Relaxed structures: amorphous Sb30Ge13Se57

A learned potential made each cell by melting and quenching, and DFT then relaxed it at 0 K.

A cell of the glass, with its volume free (13 Ge, 30 Sb and 57 Se atoms), relaxed in r2SCAN+rVV10:
100
Lattice="14.3656 0 0 0 14.3656 0 0 0 14.3656" pbc="T T T"
Se 3.772 11.415 0.068
Se 6.74 2.547 0.387
Sb 4.229 8.898 0.591
Se 14.167 12.616 0.619
Se 4.217 0.274 1.032
Se 12.676 3.704 1.014
Sb 11.603 13.06 1.108
Sb 7.188 5.625 1.243
Se 7.634 12.28 1.185
Se 10.518 7.266 1.415
Sb 7.893 8.458 1.908
Se 1.87 8.828 1.92
Sb 3.823 3.471 2.192
Sb 6.586 0.199 2.298
Ge 1.049 1.26 2.359
Se 4.814 5.892 2.48
Se 10.753 11.026 2.498
Se 9.583 2.262 2.677
Sb 13.784 5.298 2.752
Sb 12.164 8.82 2.784
Se 5.45 9.384 2.892
Ge 1.816 11.479 2.923
Ge 11.848 2.618 2.972
Se 13.131 0.611 3.282
Se 1.471 3.713 3.488
Sb 3.232 8.052 4.091
Se 13.966 11.156 4.064
Se 5.434 12.911 4.139
Se 9.145 13.708 4.067
Se 6.299 2.534 4.194
Se 2.071 14.313 4.239
Se 8.755 5.318 4.258
Ge 8.62 7.716 4.369
Se 12.427 4.186 4.66
Se 10.745 8.56 5.052
Se 3.129 10.516 5.083
Sb 8.825 1.681 5.306
Se 0.492 7.798 5.305
Sb 6.514 5.278 5.551
Sb 4.13 2.316 5.759
Sb 7.939 12.132 5.776
Sb 11.707 13.307 5.796
Sb 0.34 1.038 5.915
Se 7.014 7.925 6.127
Ge 5.058 14.218 6.107
Sb 0.722 10.353 6.22
Se 3.217 5.588 6.515
Se 11.275 1.342 6.625
Ge 1.227 6.484 7.215
Se 7.214 14.171 7.218
Se 3.709 12.689 7.322
Se 14.017 13.272 7.254
Se 10.085 12.156 7.533
Se 7.476 4.025 7.666
Se 13.602 5.299 7.741
Se 2.022 1.863 7.863
Sb 9.784 9.078 7.943
Se 12.5 9.31 8.043
Sb 4.987 3.461 8.322
Se 10.122 6.512 8.515
Sb 4.374 9.264 8.473
Se 6.754 10.399 8.921
Se 1.385 8.065 9.066
Sb 13.305 2.431 9.207
Sb 2.942 14.221 9.282
Sb 12.433 7.014 9.537
Sb 12.368 11.539 9.624
Se 5.171 1.127 9.688
Se 4.997 7.109 9.866
Se 11.068 3.529 10.021
Se 2.476 4.404 10.407
Ge 2.753 6.735 10.536
Sb 9.806 10.345 10.595
Se 3.492 10.596 10.558
Sb 10.321 1.147 10.713
Se 12.81 0.35 10.831
Se 7.607 3.182 11.039
Ge 5.785 10.969 10.99
Se 0.047 11.019 11.198
Ge 0.349 3.499 11.271
Sb 7.881 5.81 11.624
Se 10.456 8.16 11.777
Se 6.215 13.157 11.951
Se 13.547 5.326 12.314
Se 2.296 0.166 12.403
Se 2.199 7.859 12.574
Se 6.683 9.705 12.839
Sb 4.674 1.32 13.021
Se 11.151 12.138 13.012
Ge 8.476 2.926 13.233
Se 10.139 1.275 13.338
Se 5.912 6.067 13.314
Ge 13.302 11.159 13.265
Sb 0.727 1.925 13.466
Se 9.554 5.054 13.49
Sb 2.932 3.763 13.81
Ge 6.076 11.771 13.927
Sb 1.053 6.014 13.97
Ge 10.527 9.267 14.087
Se 13.045 9.008 14.222

A cell of the glass, with its volume free (13 Ge, 30 Sb and 57 Se atoms), relaxed in r2SCAN+rVV10:
100
Lattice="14.6522 0 0 0 14.6522 0 0 0 14.6522" pbc="T T T"
Se 8.953 7.157 0.025
Se 0.533 4.438 0.155
Se 12.703 1.48 0.264
Se 1.502 8.333 0.31
Se 5.01 7.558 0.391
Sb 12.908 5.581 0.504
Se 7.707 10.924 0.551
Se 6.573 2.778 0.714
Se 11.03 12.583 0.994
Sb 4.078 2.185 1.215
Ge 12.577 10.819 1.334
Sb 1.55 11.793 1.433
Se 11.291 8.867 1.539
Se 1.569 14.432 1.457
Se 9.417 0.85 1.933
Se 3.816 4.665 2.057
Sb 4.546 10.425 2.132
Ge 1.483 4.707 2.315
Ge 11.611 1.718 2.396
Sb 7.116 9.147 2.445
Se 9.058 4.75 2.883
Se 14.212 11.068 3.008
Sb 7.579 2.42 3.073
Sb 9.442 12.691 3.123
Se 5.108 12.792 3.114
Se 0.676 6.704 3.312
Se 0.803 2.816 3.591
Sb 11.56 4.219 3.567
Sb 2.606 13.38 3.596
Se 12.975 0.36 3.829
Se 4.468 1.357 4.266
Se 3.184 9.783 4.289
Se 9.574 10.162 4.416
Se 6.479 7.127 4.67
Sb 2.916 7.187 4.661
Sb 11.792 12.934 4.834
Ge 2.625 2.496 5.131
Ge 8.229 5.579 5.225
Se 11.973 7.342 5.188
Se 7.836 0.068 5.449
Sb 7.196 9.604 5.463
Se 6.569 3.915 5.772
Se 11.031 3.338 5.918
Se 3.28 4.397 6.399
Sb 5.427 14.034 6.42
Sb 14.211 5.357 6.47
Sb 11.072 9.323 6.613
Sb 0.009 13.352 6.554
Sb 1.029 7.856 6.771
Se 1.541 1.325 6.886
Sb 10.562 14.522 6.898
Sb 10.305 5.756 7.055
Sb 7.797 2.118 7.182
Se 8.815 8.374 7.44
Se 4.539 8.915 7.41
Se 2.634 12.528 7.477
Se 13.88 10.997 7.627
Se 6.652 12.063 7.874
Se 9.7 12.395 8.017
Sb 1.425 3.706 8.119
Se 5.563 1.31 8.194
Ge 4.529 11.144 8.282
Se 13.027 14.51 8.283
Se 12.899 5.965 8.706
Se 2.189 6.571 8.783
Se 6.156 5.951 8.872
Sb 12.415 3.447 9.441
Ge 13.287 12.355 9.422
Sb 9.588 4.013 9.562
Sb 4.429 7.739 9.705
Ge 2.434 12.913 9.833
Ge 9.89 13.089 10.296
Se 3.206 0.434 10.443
Se 10.446 0.743 10.456
Se 9.779 6.434 10.553
Se 3.954 11.207 10.624
Ge 7.454 6.472 10.786
Se 11.666 11.675 11.005
Se 0.371 12.751 11.003
Sb 0.6 6.364 11.054
Se 0.67 9.011 11.171
Sb 6.05 13.938 11.195
Se 6.967 1.691 11.729
Se 6.983 8.666 11.716
Se 13.547 3.289 11.798
Se 8.267 12.504 11.904
Se 2.923 5.916 12.233
Se 6.565 5.125 12.547
Sb 9.182 0.975 12.821
Se 12.938 7.083 12.991
Sb 2.745 0.014 13.051
Sb 3.366 8.321 13.127
Se 9.744 3.529 13.187
Se 3.312 2.519 13.355
Ge 14.471 8.894 13.39
Ge 6.858 7.203 13.63
Se 5.015 13.488 13.591
Ge 12.043 3.439 13.705
Se 13.53 11.012 13.795
Sb 9.716 9.622 14.202

A cell of the glass, with its volume free (13 Ge, 30 Sb and 57 Se atoms), relaxed in r2SCAN+rVV10:
100
Lattice="14.4197 0 0 0 14.4197 0 0 0 14.4197" pbc="T T T"
Sb 2.537 5.262 0.028
Ge 5.988 14.257 0.237
Se 3.707 12.912 0.283
Se 4.091 3.239 0.402
Sb 10.761 8.47 0.414
Sb 2.026 1.617 0.512
Se 9.725 10.901 0.51
Se 2.662 9.132 0.555
Sb 4.984 10.525 1.005
Sb 12.538 2.444 1.081
Se 9.418 1.918 1.175
Ge 6.444 5.833 1.266
Ge 9.397 4.293 1.407
Se 6.98 8.35 1.541
Se 11.679 4.895 1.57
Se 12.949 9.314 1.552
Se 0.554 3.396 1.721
Se 7.207 12.692 1.814
Se 14.198 13.987 1.783
Sb 3.567 6.731 2.335
Se 10.312 7.97 3.05
Se 5.254 1.227 3.206
Se 7.943 4.876 3.191
Sb 1.527 0.727 3.396
Se 1.165 6.852 3.423
Se 10.698 13.765 3.475
Sb 12.856 0.932 3.585
Sb 10.749 10.472 3.641
Ge 5.796 13.319 3.605
Sb 8.993 1.281 3.748
Se 4.03 11.763 3.792
Se 0.222 11.079 3.911
Se 3.973 4.565 3.987
Sb 7.629 8.021 4.049
Se 8.136 10.598 4.547
Se 10.848 2.693 4.9
Ge 1.951 5.246 4.997
Se 5.036 8.485 5.164
Se 11.754 6.304 5.36
Sb 0.815 13.063 5.442
Se 0.21 3.735 5.534
Ge 5.474 1.252 5.571
Sb 14.227 9.112 5.579
Se 6.73 13.631 5.789
Se 6.972 3 6.232
Se 11.553 9.867 6.16
Se 3.264 1.616 6.28
Sb 3.384 12.239 6.319
Sb 10.087 4.679 6.455
Sb 5.108 6.29 6.472
Sb 2.644 9.488 6.849
Ge 8.974 10.22 7.005
Sb 13.591 5.623 7.051
Se 2.606 6.06 7.152
Se 8.619 7.675 7.246
Sb 12.55 12.46 7.346
Se 13.067 0.705 7.617
Se 9.996 13.028 7.811
Se 0.261 9.966 7.97
Se 11.857 4.193 8.334
Sb 10.619 1.049 8.488
Ge 6.882 2.756 8.593
Se 6.89 10.7 8.641
Sb 3.448 0.959 8.907
Ge 7.235 8.418 8.998
Se 5.06 7.423 9.105
Se 1.881 13.219 9.056
Se 7.06 0.45 9.223
Se 1.357 2.489 9.161
Ge 4.197 9.831 9.191
Se 8.597 4.075 9.51
Se 4.962 3.716 9.578
Se 0.491 5.927 10.131
Se 12.996 11.995 10.077
Sb 14.244 0.028 10.249
Sb 10.666 7.553 10.239
Se 11.068 0.738 11.081
Se 8.227 7.808 11.085
Se 2.416 9.277 11.102
Sb 10.659 12.562 11.22
Sb 1.843 3.959 11.259
Sb 6.782 4.649 11.37
Ge 6.39 0.706 11.518
Se 11.038 5.491 11.781
Se 3.984 0.863 11.866
Sb 13.869 9.15 11.947
Ge 13.407 5.509 11.952
Se 11.199 9.433 11.978
Sb 3.243 12.708 12.08
Se 14.014 3.255 12.42
Se 0.829 13.474 12.634
Se 7.305 2.501 12.727
Se 7.125 13.212 12.654
Ge 3.778 8.649 12.9
Se 5.7 10.033 12.939
Se 4.503 6.389 12.984
Se 13.971 7.115 13.621
Se 8.347 5.521 14.069
Sb 11.525 12.593 14.053
Sb 14.012 11.028 14.257

A cell of the glass, with its volume free (13 Ge, 30 Sb and 57 Se atoms), relaxed in r2SCAN+rVV10:
100
Lattice="14.4453 0 0 0 14.4453 0 0 0 14.4453" pbc="T T T"
Ge 2.748 11.6 0.15
Se 4.464 13.328 0.287
Se 0.425 1.862 0.474
Se 4.346 7.116 0.641
Se 8.545 12.236 0.574
Sb 8.747 5.228 1.079
Ge 0.172 14.026 1.191
Se 6.663 3.74 1.62
Sb 2.201 8.136 1.7
Sb 11.505 7.737 2.121
Se 12.486 13.518 2.051
Sb 9.166 10.136 2.173
Se 12.95 5.525 2.306
Se 2.759 10.646 2.321
Se 9.124 1.119 2.378
Ge 1.725 1.856 2.498
Se 3.69 2.962 2.509
Sb 11.835 1.497 2.809
Se 7.089 7.269 2.819
Ge 8.453 13.353 2.785
Se 1.952 13.947 2.786
Sb 4.907 5.676 2.852
Se 13.281 9.473 2.928
Sb 6.321 10.304 2.921
Se 6.292 12.913 3.547
Se 10.074 12.057 3.824
Se 14.431 2.669 3.975
Se 9.386 4.355 4.131
Sb 7.27 2.792 4.169
Se 3.029 7.535 4.151
Se 10.434 8.02 4.529
Sb 0.76 6.158 4.715
Sb 8.289 6.58 5.062
Se 4.861 0.721 5.261
Se 11.559 1.036 5.374
Sb 13.64 8.553 5.358
Se 6.262 9.719 5.414
Se 5.8 4.524 5.696
Se 1.179 10.236 5.652
Ge 13.889 1.259 5.815
Se 0.381 13.529 5.777
Se 12.36 5.027 5.875
Sb 3.753 2.889 6.223
Ge 7.976 11.402 6.159
Se 11.816 11.312 6.501
Se 8.444 1.211 6.632
Sb 3.827 12.327 7.031
Ge 6.205 0.57 7.295
Se 1.255 6.065 7.325
Se 8.837 9.355 7.36
Ge 13.391 12.715 7.531
Ge 13.857 4.537 7.598
Se 0.296 2.332 7.769
Ge 11.242 6.394 7.825
Se 6.253 12.665 7.966
Sb 10.069 2.709 8.236
Se 9.092 5.116 8.152
Se 6.256 7.543 8.215
Sb 1.216 9.588 8.161
Se 3.622 10.283 8.646
Se 12.069 14.401 8.574
Sb 10.892 10.155 8.674
Sb 4.427 5.806 8.762
Sb 2.556 14.312 8.8
Sb 4.603 1.92 8.906
Se 0.113 11.709 9.312
Se 12.544 4.95 9.496
Se 9.632 12.337 9.526
Se 6.217 4.544 10.199
Sb 8.759 1.81 10.699
Sb 6.953 7.452 10.732
Se 9.573 7.935 10.682
Se 6.296 10.2 10.724
Se 3.414 7.161 10.788
Se 14.168 8.444 10.888
Sb 13.105 14.183 10.942
Sb 0.959 6.132 11.003
Se 3.546 13.355 10.983
Se 2.511 3.062 11.178
Ge 8.353 11.408 11.253
Se 12.86 2.119 11.917
Sb 9.686 4.261 11.983
Se 7.255 13.382 12.063
Sb 4.627 4.173 12.343
Sb 10.777 0.58 12.396
Ge 9.587 9.606 12.449
Sb 3.137 0.864 12.659
Se 5.549 1.828 12.937
Se 2.956 10.043 12.883
Se 11.701 10.485 12.99
Se 7.556 5.269 13.113
Se 11.653 6.69 13.211
Sb 5.601 9.481 13.224
Sb 13.503 8.519 13.382
Se 0.981 6.044 13.612
Ge 6.306 12.079 13.832
Se 0.623 12.471 13.912
Sb 13.059 4.763 14.238
Se 8.298 8.666 14.167
Se 10.327 3.347 14.393

A cell of the glass, with its volume free (13 Ge, 30 Sb and 57 Se atoms), relaxed in r2SCAN+rVV10:
100
Lattice="14.4297 0 0 0 14.4297 0 0 0 14.4297" pbc="T T T"
Sb 2.153 5.598 0.029
Se 13.192 5.946 0.029
Ge 9.062 2.127 0.207
Se 1.01 11.675 0.44
Se 9.869 4.299 0.61
Se 13.751 0.249 0.867
Se 6.817 1.85 0.892
Sb 12.401 3.598 0.955
Se 3.263 0.345 1.084
Sb 6.221 4.412 1.171
Se 10.303 0.433 1.345
Ge 3.568 9.403 1.448
Se 0.964 3.672 1.534
Se 8.693 10.118 1.48
Se 5.439 7.861 1.66
Ge 2.418 12.738 2.028
Se 12.005 12.061 2.417
Se 12.297 8.464 2.576
Se 1.885 8.262 2.732
Ge 10.645 10.182 2.781
Se 4.163 11.314 2.794
Sb 2.616 2.105 2.88
Se 8.632 6.588 3.173
Se 7.434 13.1 3.207
Sb 14.383 0.968 3.267
Ge 9.108 0.311 3.387
Se 12.023 4.66 3.632
Sb 7.577 8.957 3.625
Sb 13.829 10.661 3.772
Se 1.051 13.118 3.997
Sb -0.001 5.512 4.245
Se 8.221 2.34 4.333
Sb 10.805 7.055 4.559
Se 3.836 5.731 4.781
Sb 3.52 8.375 4.765
Se 4.241 14.265 4.81
Se 9.738 9.848 4.987
Se 10.691 14.226 5.149
Sb 6.587 13.588 5.623
Se 0.724 3.479 5.785
Se 5.78 11.097 5.85
Se 12.587 11.141 5.969
Ge 9.654 1.685 6.095
Se 13.553 7.044 6.22
Ge 2.793 4.514 6.515
Se 1.78 9.273 6.496
Se 11.175 3.425 6.795
Se 7.665 7.93 6.8
Sb 2.976 0.767 6.974
Se 4.472 2.932 7.002
Ge 9.699 5.692 6.978
Se 7.695 4.401 7.251
Ge 14.31 10.898 7.739
Ge 3.26 10.864 7.844
Se 0.262 13.34 7.887
Sb 6.035 6.292 8.014
Sb 6.953 10.18 7.971
Se 8.486 1.216 8.181
Sb 14.092 5.634 8.344
Se 2.322 5.818 8.424
Se 4.693 13.853 8.418
Sb 9.318 13.053 8.688
Se 4.792 9.108 8.825
Se 12.347 0.969 8.925
Se 10.96 6.289 9.012
Sb 10.514 2.722 9.259
Se 10.244 10.119 9.255
Se 13.761 7.768 9.831
Se 2.096 1.623 9.921
Sb 12.5 11.115 10.022
Se 1.898 10.678 10.147
Ge 1.463 13.503 10.058
Se 7.24 6.606 10.308
Ge 4.18 0.652 10.399
Se 7.341 12.794 10.372
Sb 1.769 8.064 10.684
Sb 11.378 13.721 10.744
Se 6.006 2.029 11
Sb 10.31 5.627 11.494
Sb 8.823 9.812 11.466
Sb 5.349 5.411 11.771
Sb 4.302 11.022 11.815
Se 14.2 13.719 11.946
Sb 13.219 5.095 11.966
Se 1.749 4.656 12.165
Se 9.273 1.618 12.312
Se 3.976 13.628 12.319
Sb 7.09 0.106 12.399
Se 4.367 7.723 12.625
Se 12.731 2.592 12.709
Sb 12.362 10.347 12.863
Se 10.046 11.629 12.892
Sb 10.516 8.069 12.989
Se 0.832 8.592 13.092
Sb 0.648 1.362 13.292
Se 7.351 5.322 13.461
Ge 2.527 10.184 13.749
Sb 6.592 8.556 13.796
Se 6.027 11.071 13.916
Se 4.123 3.848 14.191

A cell of the glass, with its volume free (13 Ge, 30 Sb and 57 Se atoms), relaxed in r2SCAN+rVV10:
100
Lattice="14.4904 0 0 0 14.4904 0 0 0 14.4904" pbc="T T T"
Se 12.352 10.301 0.149
Sb 13.095 13.81 0.116
Se 11.739 3.209 0.236
Se 1.958 6.937 0.195
Se 3.898 3.48 0.287
Ge 14.086 3.784 0.413
Se 10.45 6.985 0.647
Se 8.339 3.477 0.743
Sb 9.19 12.773 0.833
Sb 2.875 12.676 0.923
Se 0.906 2.104 1.421
Se 2.049 10.254 1.509
Sb 7.981 7.014 1.648
Ge 11.444 5.077 1.686
Se 13.75 5.615 1.939
Se 8.473 9.51 2.337
Sb 3.002 6.069 2.422
Sb 13.175 1.111 2.469
Se 6.13 12.486 2.503
Sb 7.799 1.711 2.61
Se 4.953 7.814 2.553
Se 9.888 0.08 2.758
Se 4.023 0.884 2.855
Se 5.901 4.205 3.492
Se 11.698 11.042 3.483
Se 0.197 13.677 3.51
Sb 13.759 9.025 3.643
Se 10.412 5.043 3.822
Ge 3.308 9.499 3.81
Sb 6.608 10.354 3.997
Ge 4.185 2.756 4.322
Se 1.744 7.568 4.254
Ge 5.072 13.706 4.257
Ge 9.288 3.01 4.42
Se 2.298 4.017 4.789
Sb 10.146 9.812 5.166
Sb 11.125 1.284 5.359
Ge 7.444 4.393 5.395
Se 12.614 7.432 5.365
Se 0.486 10.525 5.352
Se 8.273 11.61 5.532
Se 3.773 12.336 5.524
Sb 13.259 12.472 5.559
Se 7.739 6.706 5.727
Sb 1.831 0.168 5.806
Se 6.659 0.32 5.767
Ge 5.059 1.959 6.426
Se 4.861 9.275 6.665
Se 12.325 3.166 6.807
Sb 5.23 6.684 6.824
Sb 1.181 2.849 6.947
Se 11.418 10.784 7.298
Se 6.321 3.703 7.417
Se 0.616 13.197 7.493
Sb 9.647 14.479 7.461
Sb 12.174 8.302 7.807
Se 3.34 1.442 7.972
Se 2.535 6.649 8.336
Sb 3.07 9.095 8.608
Se 8.383 8.91 8.726
Se 11.888 14.14 8.727
Ge 12.506 1.911 8.824
Se 13.403 5.566 8.796
Ge 6.667 7.29 9.055
Se 14.228 9.261 9.121
Sb 8.607 2.006 9.311
Sb 10.841 5.508 9.302
Sb 6.541 10.758 9.34
Se 0.167 2.338 9.706
Se 3.835 12.368 10.062
Se 10.895 2.959 10.383
Se 7.46 5.469 10.355
Sb 0.365 7.051 10.402
Se 5.188 8.732 10.384
Se 8.614 14.198 10.558
Sb 0.744 0.152 11.155
Sb 10.542 7.975 11.151
Se 11.437 11.251 11.183
Se 3.888 4.975 11.433
Se 7.442 11.284 11.741
Sb 6.306 13.747 11.769
Se 2.952 1.278 11.91
Se 6.354 2.342 11.905
Se 2.348 9.258 12.141
Ge 3.122 11.51 12.079
Se 12.859 7.501 12.341
Sb 13.504 10.186 12.311
Sb 8.908 6.029 12.553
Se 13.397 1.083 12.711
Ge 2.656 3.51 12.773
Se 0.415 4.379 12.77
Sb 8.601 1.884 13.161
Ge 5.633 4.486 13.174
Sb 10.097 10.3 13.237
Se 1.29 12.588 13.268
Se 10.716 13.958 13.621
Se 7.229 7.699 13.729
Se 4.781 11.824 13.822
Se 7.254 14.36 14.318
Sb 3.698 8.785 14.45
